Relaxed crystal structures

Bi2MnS4 (C2/m), relaxed in r2SCAN+rVV10:
{"group": "C2/m", "cell": {"a": 12.628, "b": 3.902, "c": 14.668, "beta": 115.37}, "sites": [["Mn", "2a", 0, 0, 0], ["Mn", "2c", 0, 0, 0.5], ["Bi", "4i", 0.2161, 0, 0.3681], ["Bi", "4i", 0.3497, 0, 0.1413], ["S", "4i", 0.0109, 0, 0.172], ["S", "4i", 0.1671, 0, 0.6786], ["S", "4i", 0.3429, 0, 0.959], ["S", "4i", 0.3986, 0, 0.553]]}

MnSb2S4 (P21/m), relaxed in r2SCAN+rVV10:
{"group": "P2_1/m", "cell": {"a": 14.832, "b": 3.734, "c": 5.846, "beta": 82.68}, "sites": [["Mn", "2e", 0.218, 0.25, -0.1758], ["Sb", "2e", 0.0672, 0.75, 0.258], ["Sb", "2e", 0.4606, 0.25, 0.7519], ["S", "2e", 0.093, 0.75, 0.8353], ["S", "2e", 0.1833, 0.25, 0.273], ["S", "2e", 0.4178, 0.25, 0.1717], ["S", "2e", 0.3242, 0.75, 0.7249]]}

MnSb2S4 (Ibam), relaxed in r2SCAN+rVV10:
{"group": "Ibam", "cell": {"a": 12.876, "b": 8.485, "c": 6.751}, "sites": [["Mn", "4a", 0, 0, 0.25], ["Sb", "8j", 0.2342, 0.8931, 0], ["S", "8j", 0.1063, 0.1294, 0], ["S", "8f", 0.3516, 0, 0.25]]}

MnAs2S4 (Ibam), relaxed in r2SCAN+rVV10:
{"group": "Ibam", "cell": {"a": 12.47, "b": 8.739, "c": 6.402}, "sites": [["Mn", "4a", 0, 0, 0.25], ["As", "8j", 0.2332, 0.9247, 0], ["S", "8j", 0.1133, 0.1301, 0], ["S", "8f", 0.3499, 0, 0.25]]}

MnAs2S4 (C2/c), relaxed in r2SCAN+rVV10:
{"group": "C2/c", "cell": {"a": 12.958, "b": 8.557, "c": 6.366, "beta": 110.25}, "sites": [["Mn", "4e", 0, -0.0107, 0.25], ["As", "8f", 0.2461, 0.075, 0.2297], ["S", "8f", 0.1184, 0.1282, 0.5741], ["S", "8f", 0.139, 0.4442, 0.9724]]}

MnSb2S4 (C2/m), relaxed in r2SCAN+rVV10:
{"group": "C2/m", "cell": {"a": 13.784, "b": 3.716, "c": 13.917, "beta": 97.45}, "sites": [["Mn", "4i", 0.2843, 0, 0.0883], ["Sb", "4i", 0.4331, 0, 0.8637], ["Sb", "4i", 0.196, 0, 0.3738], ["S", "4i", 0.1294, 0, 0.9869], ["S", "4i", 0.2578, 0, 0.799], ["S", "4i", 0.0308, 0, 0.2586], ["S", "4i", 0.3719, 0, 0.5328]]}

MnAs2Se2S2 (C2/c), relaxed in r2SCAN+rVV10:
{"group": "C2/c", "cell": {"a": 12.632, "b": 7.981, "c": 6.613, "beta": 107.76}, "sites": [["Mn", "4e", 0, -0.106, 0.25], ["As", "8f", 0.2419, 0.1163, 0.2012], ["S", "8f", 0.1283, 0.0924, 0.5146], ["Se", "8f", 0.1206, 0.3529, 1.0098]]}
